Relaxed surfaces of ZnMg3Te4 (Pmn21)

Miller indices refer to the conventional cell with roughly a = 9.0 Å, b = 7.8 Å, c = 7.3 Å. A slab's termination, or an adsorbate's site, needn't be the most stable one. Unless it was free, the lattice is the bulk crystal's, which may come from another functional.

A (010) slab (12 Mg, 16 Te and 4 Zn atoms), relaxed in r2SCAN:
32
Lattice="7.3756 0 0 0 9.0233 0 0 0 27.5609" pbc="T T F"
Te 4.447 4.512 6.979
Te 4.633 0 7.084
Mg 6.964 4.512 7.858
Zn 6.983 0 7.972
Mg 3.807 2.265 8.451
Mg 3.807 6.758 8.451
Te 0.931 2.181 8.559
Te 0.931 6.842 8.559
Mg 0.069 2.245 11.247
Te 4.641 2.329 11.165
Te 4.641 6.694 11.165
Mg 0.069 6.779 11.247
Zn 3.783 4.512 12.425
Mg 3.791 0 12.484
Te 1.112 4.512 12.47
Te 0.983 0 12.621
Te 4.67 4.512 14.94
Zn 0.095 0 15.136
Te 4.8 0 15.09
Mg 0.103 4.512 15.077
Mg 3.756 2.267 16.314
Mg 3.756 6.756 16.314
Te 0.953 2.183 16.396
Te 0.953 6.841 16.396
Te 4.619 2.33 19.002
Te 4.619 6.693 19.002
Mg 0.119 2.247 19.11
Mg 0.119 6.777 19.11
Zn 3.295 4.512 19.589
Mg 3.276 0 19.702
Te 0.945 4.512 20.477
Te 0.759 0 20.582

A (010) slab (12 Mg, 16 Te and 4 Zn atoms), relaxed in r2SCAN:
32
Lattice="7.3756 0 0 0 9.0233 0 0 0 27.311" pbc="T T F"
Te 4.462 2.324 6.946
Te 4.462 6.699 6.946
Mg 6.985 2.287 7.832
Mg 6.985 6.736 7.832
Zn 3.853 4.512 8.284
Mg 3.805 0 8.35
Te 1.082 4.512 8.457
Te 0.947 0 8.592
Te 4.654 4.512 10.876
Te 4.766 0 11.024
Zn 0.051 0 11.117
Mg 0.083 4.512 11.086
Mg 3.768 2.274 12.287
Mg 3.768 6.75 12.287
Te 0.96 2.173 12.36
Te 0.96 6.85 12.36
Mg 0.08 2.238 15.024
Te 4.648 2.338 14.951
Te 4.648 6.685 14.951
Mg 0.08 6.785 15.024
Mg 3.771 0 16.225
Zn 3.739 4.512 16.194
Te 1.078 4.512 16.287
Te 0.966 0 16.435
Te 4.635 4.512 18.719
Te 4.77 0 18.854
Zn 0.165 0 19.027
Mg 0.117 4.512 18.961
Mg 3.297 2.225 19.479
Mg 3.297 6.799 19.479
Te 0.774 2.188 20.365
Te 0.774 6.836 20.365

A (100) slab (12 Mg, 16 Te and 4 Zn atoms), relaxed in r2SCAN with the first 16 atoms held:
32
Lattice="7.3756 0 0 0 7.8109 0 0 0 30.1864" pbc="T T F"
Te 0.881 2.566 11.672
Mg 7.37 5.221 11.736
Mg 3.682 2.59 11.759
Te 4.569 5.245 11.823
Te 4.577 1.19 14.003
Mg 0.006 1.264 14.003
Te 1.019 6.475 14.003
Zn 3.681 6.497 14.003
Mg 3.682 2.59 16.247
Te 4.569 5.245 16.183
Te 0.881 2.566 16.335
Mg 7.37 5.221 16.27
Te 4.707 1.336 18.515
Zn 7.369 1.314 18.515
Mg 3.694 6.547 18.515
Te 0.889 6.62 18.515
Te 4.48 5.381 7.036
Te 0.793 2.424 7.15
Mg 3.374 3.022 7.759
Mg 7.029 4.818 7.767
Zn 0.025 1.363 9.421
Mg 3.706 6.524 9.438
Te 4.703 1.336 9.488
Te 0.877 6.616 9.48
Te 0.897 2.569 20.676
Mg 0.047 5.245 20.832
Te 4.586 5.25 20.834
Mg 3.722 2.56 20.859
Zn 3.362 6.936 22.44
Mg 7.067 0.831 22.464
Te 4.487 1.299 23.204
Te 0.977 6.359 23.188

A (120) slab (18 Mg, 24 Te and 6 Zn atoms), relaxed in r2SCAN:
48
Lattice="7.3756 0 0 0 19.6644 0 0 0 24.6794" pbc="T T F"
Te 4.529 1.405 7.023
Te 0.859 4.292 7.389
Mg 7.063 1.88 7.826
Te 4.556 9.288 7.996
Mg 3.404 3.634 8.05
Te 1.054 12.068 8.292
Mg 7.133 9.729 8.763
Te 4.736 16.978 8.796
Zn 3.43 11.38 8.966
Te 0.986 19.583 9.34
Mg 3.866 19.567 9.256
Zn 7.07 17.336 9.693
Mg 0.106 5.18 9.891
Te 4.656 5.122 10.02
Mg 3.797 7.808 10.216
Te 0.972 7.821 10.35
Te 4.66 12.903 10.728
Mg 0.126 12.94 10.75
Mg 3.789 15.588 10.962
Te 0.964 15.607 11.172
Te 4.657 1.077 11.733
Mg 0.106 1.034 11.773
Te 1.103 3.631 12.02
Zn 3.782 3.603 12.025
Zn 0.095 8.818 12.655
Te 4.791 8.79 12.659
Te 0.969 11.344 12.947
Mg 3.794 11.387 12.906
Te 4.652 16.479 13.507
Mg 0.101 16.498 13.717
Mg 3.814 19.145 13.929
Te 0.972 19.183 13.952
Te 4.66 4.601 14.33
Mg 0.109 4.614 14.463
Te 0.968 7.299 14.66
Mg 3.794 7.241 14.789
Zn 3.382 14.75 14.987
Te 4.674 12.503 15.34
Mg 0.178 12.518 15.423
Zn 7.118 1.041 15.713
Mg 3.445 2.692 15.916
Te 1.049 15.108 15.884
Te 4.742 0.354 16.387
Mg 7.092 8.788 16.629
Te 0.869 3.133 16.683
Mg 3.375 10.542 16.854
Te 4.547 8.129 17.291
Te 0.841 11.017 17.656

A (110) slab (12 Mg, 16 Te and 4 Zn atoms), relaxed in r2SCAN:
32
Lattice="7.3756 0 0 0 11.9344 0 0 0 25.1991" pbc="T T F"
Te 1.022 2.648 6.984
Te 4.543 11.869 7.56
Zn 3.378 2.2 7.861
Mg 7.12 0.576 8.173
Te 0.844 6.934 8.376
Mg 0.165 4.332 9.025
Te 4.666 4.161 9.084
Mg 3.37 6.59 9.189
Mg 3.778 11.111 10.112
Te 0.956 11.124 10.23
Mg 0.099 8.447 10.546
Te 4.654 8.488 10.708
Te 0.969 3.325 11.582
Mg 3.79 3.396 11.657
Zn 0.083 0.845 12.113
Te 4.786 0.843 12.145
Te 1.098 7.681 13.054
Zn 3.771 7.678 13.086
Mg 0.102 5.128 13.542
Te 4.657 5.198 13.617
Te 0.966 0.035 14.492
Mg 3.787 0.076 14.653
Te 4.644 9.334 14.969
Mg 0.091 9.347 15.087
Mg 7.057 1.933 16.01
Te 0.979 4.363 16.115
Mg 3.853 4.192 16.174
Te 4.532 1.59 16.823
Mg 3.432 7.947 17.026
Zn 7.066 6.323 17.339
Te 0.855 8.589 17.64
Te 4.709 5.875 18.215
